Relaxed crystal structures

LaMgIr3Si (P-6m2), relaxed in r2SCAN:
{"group": "P-6m2", "cell": {"a": 5.642, "c": 3.816}, "sites": [["La", "1a", 0, 0, 0], ["Si", "1c", "1/3", "2/3", 0], ["Mg", "1e", "2/3", "1/3", 0], ["Ir", "3k", 0.4953, 0.5047, 0.5]]}

LaRu3Si2 (Imma), relaxed in r2SCAN:
{"group": "Imma", "cell": {"a": 7.018, "b": 9.969, "c": 5.663}, "sites": [["La", "4e", 0, 0.25, 0.2241], ["Ru", "4d", 0.25, 0.25, 0.75], ["Ru", "8f", 0.2219, 0, 0], ["Si", "8h", 0, 0.0794, 0.7067]]}

Li8La2Mg9 (R-3m), relaxed in r2SCAN:
{"group": "R-3m", "cell": {"a": 10.432, "c": 14.356}, "sites": [["La", "6c", 0, 0, 0.3455], ["Li", "6c", 0, 0, 0.1022], ["Mg", "9d", 0.5, 0, 0.5], ["Li", "18f", 0.29, 0, 0], ["Mg", "18h", 0.4999, 0.5001, 0.1438]]}

La2Ni14Si3 (R-3m), relaxed in r2SCAN:
{"group": "R-3m", "cell": {"a": 8.32, "c": 12.023}, "sites": [["La", "6c", 0, 0, 0.3509], ["Ni", "6c", 0, 0, 0.0985], ["Si", "9d", 0.5, 0, 0.5], ["Ni", "18f", 0.2895, 0, 0], ["Ni", "18h", 0.5081, 0.4919, 0.1527]]}

YCo3Si2 (Imma), no spin, relaxed in r2SCAN:
{"group": "Imma", "cell": {"a": 6.79, "b": 9.01, "c": 5.215}, "sites": [["Y", "4e", 0, 0.25, 0.2176], ["Co", "4d", 0.25, 0.25, 0.75], ["Co", "8f", 0.2221, 0, 0], ["Si", "8h", 0, 0.0798, 0.7041]]}

La2Ni12Si5 (R-3m), no spin, relaxed in r2SCAN:
{"group": "R-3m", "cell": {"a": 8.372, "c": 12.165}, "sites": [["La", "6c", 0, 0, 0.356], ["Si", "6c", 0, 0, 0.0944], ["Si", "9d", 0.5, 0, 0.5], ["Ni", "18f", 0.2928, 0, 0], ["Ni", "18h", 0.5141, 0.4859, 0.1561]]}

La2Ni14Si3 (R32), relaxed in r2SCAN:
{"group": "R32", "cell": {"a": 8.505, "c": 11.624}, "sites": [["La", "6c", 0, 0, 0.3425], ["Ni", "6c", 0, 0, 0.102], ["Ni", "9e", 0.4961, 0, 0.5], ["Si", "9d", 0.264, 0, 0], ["Ni", "9d", 0.7209, 0, 0], ["Ni", "18f", 0.5011, 0.4977, 0.1497]]}
